Relaxed structures from a DFT study of XeF2 adsorbed on fluorinated β-Ga2O3(010), with 2.9 terminal F and 8.7 bridging F per nm²

They can include metastable forms and reference structures, such as a clean host or a free molecule. Learned potentials proposed many of the starting structures, and made any amorphous part.

A slab (F34Ga48O56Xe), relaxed in r2SCAN+rVV10 with the first 48 atoms held:
139
Lattice="11.595 0 0 -2.9132 11.8541 0 0 0 31" pbc="T T F"
F 0.421 1.846 5.002
F 6.207 1.847 5.006
F 2.45 10.017 5.001
F 8.243 10.016 5
F 1.438 5.93 5.186
F 7.235 5.929 5.186
F 4.337 5.929 5.371
F 10.134 5.93 5.371
Ga 0.072 5.023 6.224
Ga 5.868 5.022 6.224
Ga 2.802 6.839 6.224
Ga 8.6 6.838 6.224
F 1.545 0.019 6.572
F 7.342 0.02 6.572
Ga 1.179 1.976 6.566
Ga 6.975 1.976 6.567
O 1.456 3.825 6.609
F 4.438 3.794 6.647
O 7.253 3.825 6.608
F 10.237 3.793 6.646
O 1.418 8.035 6.608
O 7.216 8.034 6.609
F -1.565 8.067 6.646
F 4.232 8.066 6.645
Ga 1.692 9.885 6.566
Ga 7.489 9.884 6.566
F 1.327 11.842 6.574
F 7.125 11.844 6.573
O 0.003 5.939 7.832
O 2.871 5.923 7.832
O 5.801 5.938 7.832
O 8.669 5.922 7.832
O 2.711 2.022 7.922
O 8.508 2.022 7.923
Ga 2.882 4.02 7.894
Ga 8.68 4.019 7.893
Ga -0.009 7.841 7.893
Ga 5.79 7.84 7.894
O 0.161 9.838 7.921
O 5.959 9.839 7.92
Ga 4.268 1.071 8.055
Ga 10.066 1.071 8.054
O 0.104 1.823 8.086
O 5.9 1.823 8.087
O 2.77 10.037 8.085
O 8.567 10.038 8.085
Ga -1.396 10.79 8.053
Ga 4.402 10.79 8.053
Ga 5.764 4.845 9.317
Ga -0.034 4.85 9.321
Ga 2.907 7.015 9.319
Ga 8.711 7.011 9.32
O 4.157 3.969 9.373
O 9.957 3.968 9.377
O -1.281 7.896 9.374
O 4.513 7.893 9.374
O 1.539 3.848 9.469
O 7.334 3.843 9.472
O 1.338 8.021 9.471
O 7.135 8.007 9.465
O 4.265 0.076 9.61
O 10.066 0.057 9.585
Ga 1.343 1.858 9.563
Ga 7.133 1.854 9.564
Ga 1.529 10.017 9.567
Ga 7.331 9.999 9.557
O -1.395 11.802 9.584
O 4.412 11.798 9.585
Ga 2.982 4.078 10.887
Ga 8.786 4.07 10.894
O 0.056 5.877 10.858
O 5.864 5.866 10.857
O 2.809 5.993 10.859
O 8.609 5.982 10.856
Ga -0.102 7.798 10.892
Ga 5.69 7.778 10.887
O 2.791 2.083 10.995
O 8.592 2.084 10.977
O 0.089 9.793 10.988
O 5.884 9.767 10.979
Ga 10.162 1.08 11.124
O 5.971 1.944 11.091
O 0.167 1.973 11.081
O 2.692 9.926 11.09
O 8.508 9.884 11.07
Ga -1.49 10.779 11.124
Ga 4.314 10.772 11.123
Ga 4.359 1.07 11.187
O 4.219 4.11 12.365
O 10.005 4.124 12.403
Ga 0.045 4.873 12.391
Ga 5.851 4.856 12.387
Ga 2.811 7.016 12.387
Ga 8.621 7 12.382
O 4.459 7.729 12.37
O -1.345 7.751 12.361
O 1.604 3.929 12.513
O 7.404 3.903 12.526
O 7.059 7.939 12.517
O 1.251 7.952 12.52
Ga 7.233 9.936 12.547
O 1.457 0.015 12.61
Ga 1.446 1.92 12.561
Ga 7.252 1.882 12.557
Ga 1.437 9.979 12.593
O 4.386 11.84 12.615
O 7.233 11.835 12.605
O 4.339 0.037 12.732
F 5.737 2.125 13.82
O 8.691 2.091 13.818
F -0.114 2.158 13.822
O -0.002 9.745 13.839
F 3 9.675 13.77
F 8.783 9.702 13.8
O 2.831 2.147 13.864
Ga 3.119 3.982 13.868
Ga 8.873 3.958 13.881
F 0.071 5.931 13.89
F 2.756 5.933 13.869
F 5.909 5.923 13.879
F 8.602 5.943 13.869
Ga -0.267 7.903 13.878
Ga 5.545 7.881 13.88
O 5.83 9.727 13.853
Ga 10.074 0.896 14.21
Ga -1.394 10.939 14.21
Ga 4.46 10.916 14.226
Ga 4.228 0.983 14.367
F 3.087 11.762 15.13
F 8.676 11.85 15.067
F -0.115 11.83 15.273
F 5.868 11.844 15.273
F 3.938 4.221 15.406
F 4.833 7.734 15.468
F -0.984 7.757 15.463
F 9.133 4.089 15.604
F 4.484 1.683 16.127
Xe 6.115 2.765 17.01
F 7.525 3.667 17.972

A slab (F34Ga48O56Xe), relaxed in r2SCAN+rVV10 with the first 48 atoms held:
139
Lattice="11.595 0 0 -2.9132 11.8541 0 0 0 31" pbc="T T F"
F 0.421 1.846 5.002
F 6.207 1.847 5.006
F 2.45 10.017 5.001
F 8.243 10.016 5
F 1.438 5.93 5.186
F 7.235 5.929 5.186
F 4.337 5.929 5.371
F 10.134 5.93 5.371
Ga 0.072 5.023 6.224
Ga 5.868 5.022 6.224
Ga 2.802 6.839 6.224
Ga 8.6 6.838 6.224
F 1.545 0.019 6.572
F 7.342 0.02 6.572
Ga 1.179 1.976 6.566
Ga 6.975 1.976 6.567
O 1.456 3.825 6.609
F 4.438 3.794 6.647
O 7.253 3.825 6.608
F 10.237 3.793 6.646
O 1.418 8.035 6.608
O 7.216 8.034 6.609
F -1.565 8.067 6.646
F 4.232 8.066 6.645
Ga 1.692 9.885 6.566
Ga 7.489 9.884 6.566
F 1.327 11.842 6.574
F 7.125 11.844 6.573
O 0.003 5.939 7.832
O 2.871 5.923 7.832
O 5.801 5.938 7.832
O 8.669 5.922 7.832
O 2.711 2.022 7.922
O 8.508 2.022 7.923
Ga 2.882 4.02 7.894
Ga 8.68 4.019 7.893
Ga -0.009 7.841 7.893
Ga 5.79 7.84 7.894
O 0.161 9.838 7.921
O 5.959 9.839 7.92
Ga 4.268 1.071 8.055
Ga 10.066 1.071 8.054
O 0.104 1.823 8.086
O 5.9 1.823 8.087
O 2.77 10.037 8.085
O 8.567 10.038 8.085
Ga -1.396 10.79 8.053
Ga 4.402 10.79 8.053
Ga -0.034 4.845 9.317
Ga 5.764 4.85 9.321
Ga 2.914 7.012 9.32
Ga 8.704 7.014 9.319
O 4.159 3.969 9.377
O 9.955 3.969 9.373
O -1.285 7.893 9.374
O 4.517 7.896 9.374
O 1.537 3.844 9.472
O 7.337 3.848 9.469
O 1.337 8.007 9.466
O 7.136 8.021 9.471
O 4.268 0.057 9.586
O 10.063 0.077 9.61
Ga 1.335 1.854 9.564
Ga 7.141 1.858 9.564
Ga 1.533 9.999 9.557
Ga 7.327 10.018 9.567
O -1.385 11.798 9.585
O 4.403 11.802 9.584
Ga 2.988 4.07 10.894
Ga 8.78 4.078 10.886
O 0.067 5.866 10.857
O 5.854 5.878 10.858
O 2.812 5.982 10.857
O 8.607 5.993 10.859
Ga -0.108 7.778 10.887
Ga 5.695 7.799 10.893
O 2.794 2.084 10.978
O 8.588 2.083 10.995
O 0.087 9.766 10.979
O 5.886 9.793 10.988
Ga 4.364 1.08 11.125
O 0.173 1.945 11.091
O 5.964 1.973 11.081
O 2.71 9.883 11.07
O 8.489 9.926 11.09
Ga -1.483 10.772 11.123
Ga 4.307 10.779 11.124
Ga 10.157 1.071 11.186
O 4.209 4.124 12.402
O 10.016 4.111 12.366
Ga 0.054 4.855 12.387
Ga 5.843 4.873 12.391
Ga 2.823 7 12.383
Ga 8.608 7.016 12.386
O -1.339 7.729 12.37
O 4.452 7.751 12.362
O 1.607 3.903 12.527
O 7.401 3.929 12.513
O 1.261 7.939 12.518
O 7.049 7.953 12.52
Ga 1.435 9.936 12.548
O 7.255 0.015 12.61
Ga 1.454 1.883 12.557
Ga 7.243 1.92 12.561
Ga 7.235 9.98 12.593
O -1.412 11.841 12.615
O 1.436 11.836 12.606
O 10.137 0.037 12.732
F -0.061 2.126 13.82
O 2.893 2.091 13.819
F 5.683 2.158 13.822
F 2.985 9.702 13.801
O 5.795 9.745 13.839
F 8.797 9.675 13.77
O 8.629 2.146 13.864
Ga 3.079 3.958 13.881
Ga 8.915 3.982 13.867
F 0.111 5.923 13.879
F 2.803 5.942 13.87
F 5.869 5.931 13.89
F 8.553 5.934 13.868
Ga -0.252 7.881 13.88
Ga 5.53 7.903 13.878
O 0.031 9.727 13.853
Ga 4.276 0.897 14.211
Ga -1.339 10.917 14.226
Ga 4.403 10.939 14.21
Ga 10.025 0.983 14.366
F -2.712 11.764 15.129
F 2.879 11.85 15.068
F 0.07 11.844 15.273
F 5.683 11.829 15.273
F 9.731 4.222 15.406
F -0.963 7.734 15.468
F 4.813 7.757 15.463
F 3.356 4.088 15.601
F 10.279 1.684 16.127
Xe 0.308 2.772 17.011
F 1.715 3.681 17.971

A slab (F34Ga48O56Xe), relaxed in r2SCAN+rVV10 with the first 48 atoms held:
139
Lattice="11.595 0 0 -2.9132 11.8541 0 0 0 31" pbc="T T F"
F 0.421 1.846 5.002
F 6.207 1.847 5.006
F 2.45 10.017 5.001
F 8.243 10.016 5
F 1.438 5.93 5.186
F 7.235 5.929 5.186
F 4.337 5.929 5.371
F 10.134 5.93 5.371
Ga 0.072 5.023 6.224
Ga 5.868 5.022 6.224
Ga 2.802 6.839 6.224
Ga 8.6 6.838 6.224
F 1.545 0.019 6.572
F 7.342 0.02 6.572
Ga 1.179 1.976 6.566
Ga 6.975 1.976 6.567
O 1.456 3.825 6.609
F 4.438 3.794 6.647
O 7.253 3.825 6.608
F 10.237 3.793 6.646
O 1.418 8.035 6.608
O 7.216 8.034 6.609
F -1.565 8.067 6.646
F 4.232 8.066 6.645
Ga 1.692 9.885 6.566
Ga 7.489 9.884 6.566
F 1.327 11.842 6.574
F 7.125 11.844 6.573
O 0.003 5.939 7.832
O 2.871 5.923 7.832
O 5.801 5.938 7.832
O 8.669 5.922 7.832
O 2.711 2.022 7.922
O 8.508 2.022 7.923
Ga 2.882 4.02 7.894
Ga 8.68 4.019 7.893
Ga -0.009 7.841 7.893
Ga 5.79 7.84 7.894
O 0.161 9.838 7.921
O 5.959 9.839 7.92
Ga 4.268 1.071 8.055
Ga 10.066 1.071 8.054
O 0.104 1.823 8.086
O 5.9 1.823 8.087
O 2.77 10.037 8.085
O 8.567 10.038 8.085
Ga -1.396 10.79 8.053
Ga 4.402 10.79 8.053
Ga -0.033 4.849 9.32
Ga 5.765 4.846 9.32
Ga 2.906 7.015 9.316
Ga 8.71 7.01 9.323
O 4.159 3.968 9.376
O 9.957 3.97 9.373
O -1.283 7.896 9.375
O 4.514 7.891 9.373
O 1.54 3.848 9.472
O 7.335 3.844 9.47
O 1.338 8.021 9.47
O 7.133 8.007 9.468
O 4.265 0.075 9.607
O 10.065 0.059 9.587
Ga 1.343 1.859 9.563
Ga 7.133 1.854 9.566
Ga 1.529 10.016 9.565
Ga 7.329 10.001 9.558
O -1.393 11.803 9.583
O 4.41 11.798 9.585
Ga 2.99 4.077 10.892
Ga 8.782 4.07 10.889
O 0.063 5.881 10.854
O 5.86 5.861 10.866
O 2.812 5.991 10.856
O 8.605 5.984 10.86
Ga -0.108 7.798 10.893
Ga 5.691 7.776 10.886
O 2.793 2.085 10.997
O 8.59 2.083 10.981
O 0.083 9.79 10.985
O 5.883 9.769 10.979
Ga 10.162 1.081 11.127
O 0.172 1.964 11.081
O 5.968 1.954 11.089
O 2.692 9.925 11.087
O 8.502 9.886 11.075
Ga -1.494 10.778 11.12
Ga 4.313 10.776 11.125
Ga 4.362 1.072 11.18
O 4.214 4.114 12.392
O 10.022 4.115 12.366
Ga 5.855 4.847 12.397
Ga 0.051 4.878 12.387
Ga 2.811 7.029 12.372
Ga 8.613 6.986 12.397
O -1.353 7.741 12.369
O 4.457 7.745 12.359
O 1.603 3.923 12.518
O 7.418 3.908 12.529
O 7.056 7.936 12.529
O 1.247 7.959 12.511
Ga 7.222 9.939 12.55
O 1.452 0.007 12.61
O 7.288 -0.001 12.614
Ga 1.451 1.909 12.561
Ga 7.248 1.9 12.564
Ga 1.431 9.978 12.585
O 7.223 11.841 12.614
O 4.331 0.031 12.716
F -0.106 2.142 13.815
F 5.726 2.142 13.808
O 8.68 2.103 13.84
O -0.003 9.744 13.84
F 2.996 9.672 13.769
O 5.813 9.734 13.847
F 8.772 9.703 13.81
O 2.843 2.129 13.868
Ga 8.946 3.949 13.881
Ga 3.078 3.985 13.868
F 0.089 5.941 13.882
F 5.879 5.924 13.886
F 8.582 5.91 13.884
F 2.771 5.957 13.85
Ga -0.267 7.9 13.878
Ga 5.53 7.888 13.879
Ga 10.062 0.903 14.22
Ga -1.403 10.93 14.205
Ga 4.438 10.927 14.221
Ga 4.267 0.975 14.353
F 3.004 11.769 15.086
F 8.666 11.853 15.081
F -0.131 11.822 15.282
F 5.833 11.841 15.265
F 9.683 4.086 15.46
F 3.572 4.222 15.537
F 4.816 7.749 15.466
F -0.992 7.762 15.462
F 4.478 1.706 16.137
Xe 2.956 2.142 17.56
F 1.635 2.478 18.944
